Relaxed surfaces of Ti3C2O2Na (R-3m)

Miller indices refer to the conventional cell with roughly a = 3.1 Å, c = 30.6 Å. A slab's termination, or an adsorbate's site, needn't be the most stable one. Unless it was free, the lattice is the bulk crystal's, which may come from another functional.

A (0001) slab (4 C, 2 Na, 4 O and 6 Ti atoms), relaxed in r2SCAN:
16
Lattice="3.0293 0 0 0 5.2469 0 0 0 25.212" pbc="T T F"
Na 0 5.222 7.555
O 1.515 0.841 8.993
O 0 3.523 9.057
Ti 0 1.774 10.103
Ti 1.515 4.358 10.152
C 0 0.007 11.339
C 1.515 2.616 11.323
Ti 1.515 0.874 12.606
Ti 0 3.498 12.606
C 0 1.742 13.873
C 1.515 4.38 13.889
Ti 1.515 2.638 15.06
Ti 0 5.222 15.109
O 1.515 0.908 16.219
O 0 3.473 16.155
Na 0 1.774 17.657

A (0001) slab with Na beyond the crystal's formula (2 C, 2 Na, 2 O and 3 Ti atoms), relaxed in r2SCAN:
9
Lattice="3.0293 0 0 -1.5147 2.6235 0 0 0 25.212" pbc="T T F"
Na 0 0 7.465
O 1.515 0.874 8.965
Ti 0 1.749 10.167
C 0 0 11.326
Ti 1.515 0.874 12.606
C 0 1.749 13.886
Ti 0 0 15.045
O 1.515 0.874 16.247
Na 0 1.749 17.747

A (0001) slab with C2Ti3O2 beyond the crystal's formula (4 C, 1 Na, 4 O and 6 Ti atoms), relaxed in r2SCAN:
15
Lattice="3.0293 0 0 -1.5147 2.6235 0 0 0 32.4408" pbc="T T F"
O 0 0 7.559
Ti 1.515 0.874 8.457
C 0 1.749 9.766
Ti 0 0 11.001
C 1.515 0.874 12.302
Ti 0 1.749 13.485
O 0 0 14.641
Na 1.515 0.874 16.22
O 0 1.749 17.8
Ti 0 0 18.956
C 1.515 0.874 20.139
Ti 0 1.749 21.439
C 0 0 22.675
Ti 1.515 0.874 23.984
O 0 1.749 24.881
